Relaxed structures from a DFT study of these cases:
- MoO2Cl2 adsorbed on a full inhibitor layer of hexamethyldisilazane (bound by SiMe3(NHSiMe3) + H* → SiC3H9* + SiC3H11N; 2.7 per nm²) on amorphous Al2O3 with 7.2 OH per nm²
- the reaction O-H* + MoO2Cl2 → O-MoO2Cl* + HCl at a full inhibitor layer of hexamethyldisilazane (bound by SiMe3(NHSiMe3) + H* → SiC3H9* + SiC3H11N; 2.7 per nm²) on amorphous Al2O3 with 7.2 OH per nm²
- the reaction O-[C3H9Si]* + MoO2Cl2 → O-MoOCl2(O[C3H9Si])* at a full inhibitor layer of hexamethyldisilazane (bound by SiMe3(NHSiMe3) + H* → SiC3H9* + SiC3H11N; 2.7 per nm²) on amorphous Al2O3 with 7.2 OH per nm²
- MoO2Cl2 adsorbed on a full inhibitor layer of hexamethyldisilazane (bound by SiMe3(NHSiMe3) + H* → SiC3H9* + SiC3H11N; 2.7 per nm²), less one molecule per cell, on amorphous Al2O3 with 7.2 OH per nm²
- the reaction O-H* + MoO2Cl2 → O-MoO2Cl* + HCl at a full inhibitor layer of hexamethyldisilazane (bound by SiMe3(NHSiMe3) + H* → SiC3H9* + SiC3H11N; 2.7 per nm²), less one molecule per cell, on amorphous Al2O3 with 7.2 OH per nm²
- the reaction O-[C3H9Si]* + MoO2Cl2 → O-MoO2Cl* + [C3H9Si]Cl at a full inhibitor layer of hexamethyldisilazane (bound by SiMe3(NHSiMe3) + H* → SiC3H9* + SiC3H11N; 2.7 per nm²), less one molecule per cell, on amorphous Al2O3 with 7.2 OH per nm²

They can include metastable forms and reference structures, such as a clean host or a free molecule. Learned potentials proposed many of the starting structures, and made any amorphous part.

A slab (Al36C6H30O61Si2), relaxed in r2SCAN+rVV10 with the first 52 atoms held:
135
Lattice="10.3634 0 0 -0.0736 10.699 0 0 0 27.5" pbc="T T F"
H 0.559 4.656 6
H 9.607 0.713 6.199
H 5.632 10.403 6.731
O 0.467 5.129 6.829
O 9.748 10.666 6.761
H 9.216 6.821 7.071
O 5.081 10.394 7.52
H 5.85 3.325 7.611
H 1.074 0.032 7.696
O 8.667 6.339 7.703
O 9.895 2.857 7.856
O 7.309 9.059 7.923
O 7.394 1.112 8.008
O 5.21 2.731 8.013
O 2.407 3.369 8.13
Al 9.449 4.684 8.081
Al 1.776 5.05 8.104
O 2.843 6.349 8.106
Al 8.641 10.293 8.097
O 1.708 0.529 8.281
Al 1.059 2.227 8.485
Al 5.694 1.061 8.626
O 7.882 4.029 8.639
O 9.609 8.793 8.656
Al 8.473 2.212 8.85
Al 5.698 9.097 8.78
Al 8.071 7.672 8.858
O 3.776 9.044 9.201
Al 3.864 3.176 9.336
O 0.419 4.942 9.326
O 9.387 0.712 9.424
Al 3.141 7.388 9.432
O 4.031 1.361 9.509
O 6.329 7.542 9.528
Al 2.936 10.63 9.5
O 5.972 10.427 9.972
Al 6.879 4.149 10.114
O 0.801 2.328 10.245
O 5.134 4.168 10.174
Al 10.305 8.272 10.16
O 1.593 7.613 10.329
O 9.011 7.104 10.36
O 7.605 2.534 10.503
O 2.728 4.054 10.619
Al 0.226 0.58 10.739
O 4.096 6.629 10.674
Al 0.954 4.024 10.781
O 1.936 10.629 10.955
O 7.274 5.504 11.122
Al 5.875 6.843 11.183
O 9.971 9.604 11.252
Al 4.009 4.947 11.604
Al 5.881 10.118 11.639
Al 8.891 5.925 11.706
O 10.069 4.553 11.962
Al 8.003 1.815 12.091
Al 1.992 7.283 12.082
O 9.726 1.316 12.202
O 6.369 8.449 12.189
O 4.381 10.541 12.49
O 6.871 0.55 12.585
O 2.471 5.653 12.559
O 5.237 5.971 12.616
O 0.287 7.448 12.686
Al 2.546 10.398 12.698
O 4.491 3.601 12.802
Al 10.093 9.148 12.904
O 2.749 8.531 13.074
O 7.597 3.114 13.174
O 2.287 1.451 13.283
O 8.629 5.936 13.513
O 0.886 10.242 13.537
Al 0.368 1.229 13.717
Al 3.495 2.554 13.783
Al 6.007 3.341 13.807
Al 9.707 4.353 13.84
Al 7.069 8.511 13.866
Al 5.347 0.238 14.028
O 8.817 8.626 13.963
Al 2.258 5.406 14.293
Al 5.144 6.147 14.32
O 0.221 2.888 14.387
O 5.043 1.913 14.494
Al 9.962 7.057 14.463
O 0.559 5.527 14.556
H 1.604 3.347 14.815
O 2.572 3.721 14.787
O 6.498 7.151 14.798
O 6.591 9.979 14.785
O 9.392 0.847 14.925
O 6.037 4.723 14.928
O 3.504 6.554 14.859
Al 2.857 8.34 14.948
O 3.821 10.039 14.881
Al 7.653 5.634 15.102
O 1.008 8.047 15.206
O 8.637 4.156 15.344
Al 8.007 10.66 15.67
Al 9.206 2.513 15.774
H 3.714 10.279 15.815
O 8.86 6.764 15.942
H 0.922 8.158 16.163
O 7.571 1.599 16.274
H 8.565 7.607 16.347
H 2.676 1.71 16.393
H 1.61 0.305 16.629
O 3.041 8.481 16.699
O 8.396 9.414 16.817
H 6.982 1.847 16.987
C 2.157 1.104 17.141
H 5.64 6.668 17.248
O 10.037 2.506 17.273
H 4.188 5.715 17.61
H 5.831 9.548 17.557
H 2.13 4.315 17.745
H 8.804 9.639 17.654
H 2.914 0.631 17.77
C 4.807 6.549 17.948
Si 3.852 8.158 18.066
Si 0.982 2.17 18.15
C 5.126 9.497 18.393
H 4.682 10.485 18.539
C 1.853 3.748 18.638
H 5.235 6.276 18.917
H 2.764 3.565 19.213
H 1.199 4.383 19.24
H 1.914 7.257 19.312
H 5.712 9.269 19.288
H 0.052 0.245 19.425
C 2.627 8.07 19.473
H 2.06 9.001 19.555
C 0.488 1.215 19.682
H 1.342 1.025 20.337
H 10.106 1.768 20.259
H 3.117 7.893 20.433

A slab (Al36C6H30O61Si2), relaxed in r2SCAN+rVV10 with the first 52 atoms held:
135
Lattice="10.3634 0 0 -0.0736 10.699 0 0 0 27.5" pbc="T T F"
H 0.559 4.656 6
H 9.607 0.713 6.199
H 5.632 10.403 6.731
O 0.467 5.129 6.829
O 9.748 10.666 6.761
H 9.216 6.821 7.071
O 5.081 10.394 7.52
H 5.85 3.325 7.611
H 1.074 0.032 7.696
O 8.667 6.339 7.703
O 9.895 2.857 7.856
O 7.309 9.059 7.923
O 7.394 1.112 8.008
O 5.21 2.731 8.013
O 2.407 3.369 8.13
Al 9.449 4.684 8.081
Al 1.776 5.05 8.104
O 2.843 6.349 8.106
Al 8.641 10.293 8.097
O 1.708 0.529 8.281
Al 1.059 2.227 8.485
Al 5.694 1.061 8.626
O 7.882 4.029 8.639
O 9.609 8.793 8.656
Al 8.473 2.212 8.85
Al 5.698 9.097 8.78
Al 8.071 7.672 8.858
O 3.776 9.044 9.201
Al 3.864 3.176 9.336
O 0.419 4.942 9.326
O 9.387 0.712 9.424
Al 3.141 7.388 9.432
O 4.031 1.361 9.509
O 6.329 7.542 9.528
Al 2.936 10.63 9.5
O 5.972 10.427 9.972
Al 6.879 4.149 10.114
O 0.801 2.328 10.245
O 5.134 4.168 10.174
Al 10.305 8.272 10.16
O 1.593 7.613 10.329
O 9.011 7.104 10.36
O 7.605 2.534 10.503
O 2.728 4.054 10.619
Al 0.226 0.58 10.739
O 4.096 6.629 10.674
Al 0.954 4.024 10.781
O 1.936 10.629 10.955
O 7.274 5.504 11.122
Al 5.875 6.843 11.183
O 9.971 9.604 11.252
Al 4.009 4.947 11.604
Al 5.879 10.12 11.643
Al 8.894 5.928 11.7
O 10.07 4.555 11.96
Al 8.002 1.816 12.094
Al 1.991 7.278 12.078
O 9.725 1.321 12.197
O 6.37 8.452 12.203
O 4.382 10.539 12.503
O 6.874 0.548 12.586
O 2.469 5.648 12.558
O 5.235 5.974 12.619
O 0.277 7.431 12.659
Al 2.545 10.4 12.693
O 4.481 3.598 12.806
Al 10.1 9.139 12.903
O 2.735 8.532 13.072
O 7.588 3.122 13.168
O 2.292 1.446 13.287
O 8.628 5.93 13.508
O 0.88 10.249 13.529
Al 0.368 1.237 13.711
Al 3.496 2.547 13.797
Al 5.998 3.333 13.802
Al 9.715 4.351 13.831
Al 7.074 8.525 13.886
Al 5.356 0.227 14.047
O 8.825 8.588 13.962
Al 2.262 5.394 14.289
Al 5.141 6.16 14.321
O 0.239 2.901 14.365
Al 9.948 7.059 14.434
O 5.048 1.907 14.496
O 0.564 5.54 14.56
H 1.61 3.343 14.83
O 2.579 3.719 14.803
O 6.52 7.139 14.8
O 6.623 9.998 14.809
O 9.397 0.872 14.922
O 6.022 4.719 14.921
O 3.493 6.559 14.856
O 3.858 9.999 14.901
Al 2.837 8.343 14.951
Al 7.634 5.604 15.065
O 0.961 8.08 15.172
O 8.641 4.146 15.34
Al 8.046 10.67 15.727
Al 9.249 2.519 15.791
H 3.796 10.174 15.855
O 8.864 6.705 15.959
H 0.72 8.508 16.005
H 1.649 0.367 16.406
O 7.641 1.611 16.362
H 2.768 1.741 16.584
H 9.383 6.205 16.602
O 3.041 8.498 16.696
H 8.408 8.609 16.811
O 8.576 9.55 16.906
C 2.153 1.018 17.129
H 7.155 1.823 17.16
O 10.176 2.642 17.228
H 4.148 5.531 17.33
H 1.133 6.043 17.382
H 2.819 0.386 17.723
H 5.281 6.771 17.888
C 4.308 6.307 18.083
H 0.476 7.525 18.126
Si 2.961 7.611 18.057
Si 0.893 1.92 18.195
C 1.278 6.78 18.18
H 2.319 3.92 18.557
H 9.861 10.6 18.774
H 4.366 5.813 19.057
H 1.166 6.251 19.129
C 1.807 3.202 19.203
C 0.039 0.715 19.335
C 3.182 8.736 19.529
H 4.135 9.27 19.478
H 2.383 9.479 19.577
H 2.558 2.734 19.845
H 1.123 3.76 19.846
H 9.614 1.225 19.897
H 0.728 0.282 20.064
H 3.168 8.175 20.466

A slab (Al36C6Cl2H30MoO63Si2), relaxed in r2SCAN+rVV10 with the first 52 atoms held:
140
Lattice="10.3634 0 0 -0.0736 10.699 0 0 0 27.5" pbc="T T F"
H 0.559 4.656 6
H 9.607 0.713 6.199
H 5.632 10.403 6.731
O 0.467 5.129 6.829
O 9.748 10.666 6.761
H 9.216 6.821 7.071
O 5.081 10.394 7.52
H 5.85 3.325 7.611
H 1.074 0.032 7.696
O 8.667 6.339 7.703
O 9.895 2.857 7.856
O 7.309 9.059 7.923
O 7.394 1.112 8.008
O 5.21 2.731 8.013
O 2.407 3.369 8.13
Al 9.449 4.684 8.081
Al 1.776 5.05 8.104
O 2.843 6.349 8.106
Al 8.641 10.293 8.097
O 1.708 0.529 8.281
Al 1.059 2.227 8.485
Al 5.694 1.061 8.626
O 7.882 4.029 8.639
O 9.609 8.793 8.656
Al 8.473 2.212 8.85
Al 5.698 9.097 8.78
Al 8.071 7.672 8.858
O 3.776 9.044 9.201
Al 3.864 3.176 9.336
O 0.419 4.942 9.326
O 9.387 0.712 9.424
Al 3.141 7.388 9.432
O 4.031 1.361 9.509
O 6.329 7.542 9.528
Al 2.936 10.63 9.5
O 5.972 10.427 9.972
Al 6.879 4.149 10.114
O 0.801 2.328 10.245
O 5.134 4.168 10.174
Al 10.305 8.272 10.16
O 1.593 7.613 10.329
O 9.011 7.104 10.36
O 7.605 2.534 10.503
O 2.728 4.054 10.619
Al 0.226 0.58 10.739
O 4.096 6.629 10.674
Al 0.954 4.024 10.781
O 1.936 10.629 10.955
O 7.274 5.504 11.122
Al 5.875 6.843 11.183
O 9.971 9.604 11.252
Al 4.009 4.947 11.604
Al 5.887 10.124 11.65
Al 8.892 5.932 11.702
O 10.068 4.556 11.956
Al 8.012 1.817 12.087
Al 1.986 7.279 12.081
O 9.737 1.32 12.205
O 6.373 8.449 12.203
O 4.382 10.525 12.53
O 6.896 0.548 12.572
O 2.471 5.649 12.556
O 5.234 5.971 12.617
O 0.269 7.431 12.656
Al 2.54 10.386 12.678
O 4.491 3.592 12.811
Al 10.095 9.137 12.905
O 2.735 8.529 13.079
O 7.604 3.118 13.17
O 2.308 1.43 13.303
O 8.621 5.94 13.508
O 0.888 10.24 13.515
Al 0.393 1.23 13.712
Al 3.506 2.543 13.804
Al 6.013 3.315 13.811
Al 9.714 4.354 13.821
Al 7.079 8.505 13.885
O 8.827 8.607 13.981
Al 5.322 0.194 14.083
Al 2.263 5.394 14.286
Al 5.146 6.147 14.32
O 0.237 2.895 14.358
Al 9.939 7.051 14.44
O 5.047 1.887 14.502
O 0.566 5.534 14.547
H 1.622 3.343 14.837
O 2.585 3.719 14.802
O 6.512 7.134 14.808
O 6.638 9.997 14.784
O 6.029 4.708 14.923
O 3.5 6.548 14.863
O 9.464 0.839 14.955
Al 2.831 8.322 14.964
O 3.941 9.888 14.981
Al 7.64 5.602 15.092
O 0.955 8.068 15.149
O 8.669 4.161 15.331
Al 8.076 0.065 15.641
Al 9.273 2.538 15.775
O 8.857 6.721 15.947
H 4.004 9.958 15.953
H 0.805 8.35 16.061
O 7.588 1.709 16.183
H 1.803 0.465 16.363
H 2.872 1.863 16.637
H 9.336 6.288 16.664
O 2.905 8.444 16.728
H 7 2.046 16.866
O 8.324 9.762 17.046
C 2.252 1.107 17.129
O 10.157 2.58 17.24
H 0.97 5.993 17.349
H 3.873 5.416 17.359
H 2.914 0.472 17.726
O 5.603 9.332 17.68
H 5.073 6.645 17.834
C 4.107 6.197 18.088
C 1.101 6.732 18.149
H 0.305 7.483 18.076
Si 2.796 7.552 18.078
Si 0.928 1.916 18.19
H 5.783 4.647 18.238
Cl 6.894 3.991 18.337
Mo 7.15 9.351 18.377
H 2.18 4.014 18.595
H 10.253 10.403 18.773
H 4.175 5.744 19.082
H 0.95 6.209 19.096
C 1.744 3.237 19.227
C 0.177 0.629 19.317
Cl 7.627 7.355 19.352
O 7.142 10.584 19.529
C 2.98 8.612 19.596
H 3.934 9.141 19.609
H 2.184 9.358 19.637
H 9.6 0.985 19.745
H 2.545 2.814 19.839
H 1.028 3.716 19.899
H 0.847 0.385 20.144
H 2.912 8.009 20.506

A slab (Al36C6ClH29MoO63Si2), relaxed in r2SCAN+rVV10 with the first 52 atoms held:
138
Lattice="10.3634 0 0 -0.0736 10.699 0 0 0 27.5" pbc="T T F"
H 0.559 4.656 6
H 9.607 0.713 6.199
H 5.632 10.403 6.731
O 0.467 5.129 6.829
O 9.748 10.666 6.761
H 9.216 6.821 7.071
O 5.081 10.394 7.52
H 5.85 3.325 7.611
H 1.074 0.032 7.696
O 8.667 6.339 7.703
O 9.895 2.857 7.856
O 7.309 9.059 7.923
O 7.394 1.112 8.008
O 5.21 2.731 8.013
O 2.407 3.369 8.13
Al 9.449 4.684 8.081
Al 1.776 5.05 8.104
O 2.843 6.349 8.106
Al 8.641 10.293 8.097
O 1.708 0.529 8.281
Al 1.059 2.227 8.485
Al 5.694 1.061 8.626
O 7.882 4.029 8.639
O 9.609 8.793 8.656
Al 8.473 2.212 8.85
Al 5.698 9.097 8.78
Al 8.071 7.672 8.858
O 3.776 9.044 9.201
Al 3.864 3.176 9.336
O 0.419 4.942 9.326
O 9.387 0.712 9.424
Al 3.141 7.388 9.432
O 4.031 1.361 9.509
O 6.329 7.542 9.528
Al 2.936 10.63 9.5
O 5.972 10.427 9.972
Al 6.879 4.149 10.114
O 0.801 2.328 10.245
O 5.134 4.168 10.174
Al 10.305 8.272 10.16
O 1.593 7.613 10.329
O 9.011 7.104 10.36
O 7.605 2.534 10.503
O 2.728 4.054 10.619
Al 0.226 0.58 10.739
O 4.096 6.629 10.674
Al 0.954 4.024 10.781
O 1.936 10.629 10.955
O 7.274 5.504 11.122
Al 5.875 6.843 11.183
O 9.971 9.604 11.252
Al 4.009 4.947 11.604
Al 5.883 10.126 11.648
Al 8.894 5.929 11.699
O 10.066 4.551 11.955
Al 8.012 1.817 12.088
Al 1.988 7.278 12.079
O 9.735 1.319 12.205
O 6.37 8.453 12.204
O 4.382 10.532 12.529
O 6.89 0.551 12.575
O 2.47 5.648 12.554
O 5.235 5.971 12.619
O 0.269 7.428 12.652
Al 2.54 10.39 12.679
O 4.492 3.591 12.81
Al 10.098 9.136 12.904
O 2.733 8.534 13.073
O 7.609 3.118 13.175
O 2.308 1.431 13.307
O 8.621 5.931 13.505
O 0.886 10.243 13.518
Al 0.389 1.23 13.714
Al 3.509 2.542 13.807
Al 6.013 3.322 13.807
Al 9.706 4.345 13.824
Al 7.079 8.511 13.883
O 8.827 8.604 13.973
Al 5.333 0.2 14.079
Al 2.261 5.395 14.285
Al 5.145 6.151 14.323
O 0.231 2.893 14.361
Al 9.944 7.047 14.432
O 5.056 1.892 14.503
O 0.562 5.526 14.543
H 1.629 3.344 14.846
O 2.587 3.721 14.801
O 6.514 7.138 14.804
O 6.646 10.004 14.79
O 6.033 4.712 14.921
O 3.497 6.553 14.852
O 9.455 0.842 14.961
Al 2.833 8.325 14.958
O 3.947 9.894 14.972
Al 7.642 5.606 15.081
O 0.957 8.063 15.141
O 8.657 4.153 15.349
Al 8.093 0.04 15.666
Al 9.286 2.536 15.792
O 8.861 6.723 15.931
H 3.999 9.957 15.945
H 0.816 8.331 16.059
O 7.617 1.676 16.266
H 1.931 0.558 16.373
H 2.956 1.968 16.737
H 9.339 6.306 16.658
O 2.904 8.455 16.719
H 7.039 1.94 16.983
O 8.363 9.671 17.017
C 2.336 1.182 17.178
O 10.201 2.587 17.234
H 3.743 5.318 17.33
H 0.946 6.014 17.351
H 5.031 6.492 17.623
O 5.66 9.138 17.624
H 2.985 0.537 17.779
C 4.07 6.126 17.991
C 1.097 6.758 18.142
H 0.32 7.527 18.066
Si 2.819 7.525 18.051
Si 0.946 1.917 18.212
Mo 7.215 9.043 18.289
H -0.062 10.358 18.645
H 2.132 4.022 18.766
H 4.239 5.693 18.98
Cl 7.665 6.925 19.003
H 0.938 6.247 19.094
C 0.182 0.559 19.242
C 1.662 3.22 19.339
C 3.053 8.563 19.581
H 4.02 9.068 19.589
H 2.276 9.328 19.64
O 7.233 10.086 19.614
H 9.582 0.867 19.655
H 2.421 2.794 20
H 0.887 3.667 19.966
H 0.826 0.287 20.082
H 2.981 7.951 20.484

A slab (Al36C6H30O61Si2), relaxed in r2SCAN+rVV10 with the first 52 atoms held:
135
Lattice="10.3634 0 0 -0.0736 10.699 0 0 0 27.5" pbc="T T F"
H 0.559 4.656 6
H 9.607 0.713 6.199
H 5.632 10.403 6.731
O 0.467 5.129 6.829
O 9.748 10.666 6.761
H 9.216 6.821 7.071
O 5.081 10.394 7.52
H 5.85 3.325 7.611
H 1.074 0.032 7.696
O 8.667 6.339 7.703
O 9.895 2.857 7.856
O 7.309 9.059 7.923
O 7.394 1.112 8.008
O 5.21 2.731 8.013
O 2.407 3.369 8.13
Al 9.449 4.684 8.081
Al 1.776 5.05 8.104
O 2.843 6.349 8.106
Al 8.641 10.293 8.097
O 1.708 0.529 8.281
Al 1.059 2.227 8.485
Al 5.694 1.061 8.626
O 7.882 4.029 8.639
O 9.609 8.793 8.656
Al 8.473 2.212 8.85
Al 5.698 9.097 8.78
Al 8.071 7.672 8.858
O 3.776 9.044 9.201
Al 3.864 3.176 9.336
O 0.419 4.942 9.326
O 9.387 0.712 9.424
Al 3.141 7.388 9.432
O 4.031 1.361 9.509
O 6.329 7.542 9.528
Al 2.936 10.63 9.5
O 5.972 10.427 9.972
Al 6.879 4.149 10.114
O 0.801 2.328 10.245
O 5.134 4.168 10.174
Al 10.305 8.272 10.16
O 1.593 7.613 10.329
O 9.011 7.104 10.36
O 7.605 2.534 10.503
O 2.728 4.054 10.619
Al 0.226 0.58 10.739
O 4.096 6.629 10.674
Al 0.954 4.024 10.781
O 1.936 10.629 10.955
O 7.274 5.504 11.122
Al 5.875 6.843 11.183
O 9.971 9.604 11.252
Al 4.009 4.947 11.604
Al 5.878 10.118 11.64
Al 8.892 5.926 11.706
O 10.069 4.554 11.959
Al 8.004 1.815 12.092
Al 1.991 7.282 12.082
O 9.725 1.313 12.203
O 6.367 8.451 12.196
O 4.381 10.544 12.497
O 6.87 0.552 12.584
O 2.472 5.652 12.559
O 5.24 5.968 12.616
O 0.286 7.444 12.681
Al 2.546 10.398 12.693
O 4.487 3.601 12.81
Al 10.094 9.145 12.903
O 2.748 8.535 13.071
O 7.599 3.115 13.174
O 2.298 1.443 13.302
O 8.628 5.933 13.513
O 0.887 10.241 13.531
Al 0.37 1.227 13.718
Al 3.502 2.551 13.803
Al 6.01 3.345 13.804
Al 9.708 4.352 13.836
Al 7.072 8.517 13.876
Al 5.359 0.238 14.031
O 8.82 8.621 13.962
Al 2.258 5.404 14.291
Al 5.147 6.151 14.318
O 0.221 2.889 14.369
O 5.057 1.914 14.501
Al 9.961 7.056 14.462
O 0.56 5.528 14.553
H 1.619 3.349 14.84
O 2.579 3.724 14.801
O 6.497 7.155 14.807
O 6.611 9.994 14.793
O 9.417 0.841 14.947
O 6.042 4.726 14.928
O 3.504 6.557 14.853
Al 2.858 8.338 14.946
O 3.866 10.004 14.899
Al 7.658 5.633 15.102
O 1.005 8.051 15.198
O 8.645 4.155 15.35
Al 8.025 10.662 15.691
Al 9.248 2.521 15.78
O 8.862 6.763 15.943
H 3.814 10.183 15.852
H 0.907 8.198 16.148
O 7.63 1.601 16.327
H 8.565 7.607 16.345
H 2.064 0.737 16.381
O 3.028 8.486 16.703
O 8.385 9.396 16.824
H 3.004 2.157 16.894
H 6.998 1.878 16.99
C 2.397 1.32 17.247
O 10.169 2.553 17.225
H 5.229 6.149 17.265
H 3.604 5.516 17.543
H 5.923 9.036 17.741
H 8.778 9.606 17.673
H 3.03 0.665 17.854
C 4.362 6.204 17.929
Si 3.713 7.958 18.079
Si 0.898 1.91 18.219
C 5.156 9.067 18.521
H 0.191 10.222 18.456
H 4.842 10.107 18.648
H 4.68 5.832 18.907
H 1.815 4.072 18.978
C 0.174 0.41 19.092
H 1.563 7.385 19.17
H 9.483 0.57 19.333
C 2.435 7.989 19.441
C 1.432 3.178 19.477
H 5.629 8.755 19.456
H 2.086 9.005 19.636
H 0.693 0.182 20.026
H 2.219 2.798 20.133
H 0.593 3.487 20.105
H 2.833 7.588 20.376

A slab (Al36C6Cl2H30MoO63Si2), relaxed in r2SCAN+rVV10 with the first 52 atoms held:
140
Lattice="10.3634 0 0 -0.0736 10.699 0 0 0 27.5" pbc="T T F"
H 0.559 4.656 6
H 9.607 0.713 6.199
H 5.632 10.403 6.731
O 0.467 5.129 6.829
O 9.748 10.666 6.761
H 9.216 6.821 7.071
O 5.081 10.394 7.52
H 5.85 3.325 7.611
H 1.074 0.032 7.696
O 8.667 6.339 7.703
O 9.895 2.857 7.856
O 7.309 9.059 7.923
O 7.394 1.112 8.008
O 5.21 2.731 8.013
O 2.407 3.369 8.13
Al 9.449 4.684 8.081
Al 1.776 5.05 8.104
O 2.843 6.349 8.106
Al 8.641 10.293 8.097
O 1.708 0.529 8.281
Al 1.059 2.227 8.485
Al 5.694 1.061 8.626
O 7.882 4.029 8.639
O 9.609 8.793 8.656
Al 8.473 2.212 8.85
Al 5.698 9.097 8.78
Al 8.071 7.672 8.858
O 3.776 9.044 9.201
Al 3.864 3.176 9.336
O 0.419 4.942 9.326
O 9.387 0.712 9.424
Al 3.141 7.388 9.432
O 4.031 1.361 9.509
O 6.329 7.542 9.528
Al 2.936 10.63 9.5
O 5.972 10.427 9.972
Al 6.879 4.149 10.114
O 0.801 2.328 10.245
O 5.134 4.168 10.174
Al 10.305 8.272 10.16
O 1.593 7.613 10.329
O 9.011 7.104 10.36
O 7.605 2.534 10.503
O 2.728 4.054 10.619
Al 0.226 0.58 10.739
O 4.096 6.629 10.674
Al 0.954 4.024 10.781
O 1.936 10.629 10.955
O 7.274 5.504 11.122
Al 5.875 6.843 11.183
O 9.971 9.604 11.252
Al 4.009 4.947 11.604
Al 5.89 10.106 11.643
Al 8.884 5.936 11.706
O 10.062 4.55 11.947
Al 8.011 1.807 12.087
Al 1.999 7.289 12.081
O 9.733 1.308 12.219
O 6.367 8.43 12.203
O 4.386 10.545 12.495
O 6.88 0.545 12.582
O 2.47 5.653 12.556
O 5.243 5.964 12.62
O 0.298 7.473 12.676
Al 2.553 10.394 12.69
O 4.496 3.59 12.801
Al 10.099 9.163 12.904
O 2.764 8.537 13.067
O 7.627 3.077 13.219
O 2.294 1.458 13.306
O 8.646 5.992 13.485
O 0.902 10.249 13.524
Al 0.401 1.235 13.723
Al 3.511 2.552 13.803
Al 6.018 3.351 13.801
Al 9.674 4.411 13.811
Al 7.07 8.447 13.887
Al 5.359 0.222 14.031
O 8.809 8.702 13.973
Al 2.258 5.413 14.292
Al 5.153 6.127 14.325
O 0.156 2.896 14.389
Al 9.949 7.051 14.414
O 5.06 1.904 14.504
O 0.562 5.526 14.55
O 2.582 3.726 14.803
O 3.506 6.559 14.844
O 6.589 9.943 14.771
H 1.637 3.364 14.868
O 6.472 7.135 14.889
Al 2.847 8.331 14.948
O 3.851 10.006 14.905
O 9.493 0.811 15.012
O 6.001 4.692 14.951
O 1.002 8.052 15.173
O 8.646 4.208 15.314
Al 7.56 5.634 15.468
Al 9.107 2.504 15.626
Al 8.055 10.573 15.61
O 8.901 6.851 15.889
H 3.807 10.181 15.858
O 7.536 1.551 16.119
H 0.884 8.165 16.126
H 8.682 7.695 16.344
H 6.732 1.857 16.541
O 3.007 8.46 16.716
O 8.493 9.421 16.834
H 1.594 1.626 16.936
H 3.351 1.714 17.174
H 4.916 5.767 17.185
H 6.006 8.604 17.203
H 2.494 0.145 17.3
O 9.562 2.915 17.354
O 7.466 5.178 17.359
C 2.433 1.219 17.506
H 3.235 5.487 17.655
H 8.012 9.403 17.664
C 4.145 6.039 17.907
Si 3.806 7.874 18.01
Mo 8.932 4.457 18.054
C 5.443 8.789 18.122
H 5.298 9.871 18.224
Cl 0.192 6.012 18.268
H 4.481 5.672 18.881
H 6.043 8.447 18.971
H 10.079 1.192 19.337
Si 2.14 1.464 19.333
O 8.506 4.068 19.623
C 2.809 8.151 19.569
H 2.296 9.112 19.576
H 0.42 10.319 19.557
Cl 1.926 3.504 19.685
H 2.052 7.374 19.691
C 0.537 0.674 19.84
H 4.476 1.601 20.074
H 3.839 10.625 20.17
C 3.626 0.965 20.335
H 3.453 8.111 20.452
H 0.378 0.749 20.917
H 3.432 1.099 21.401
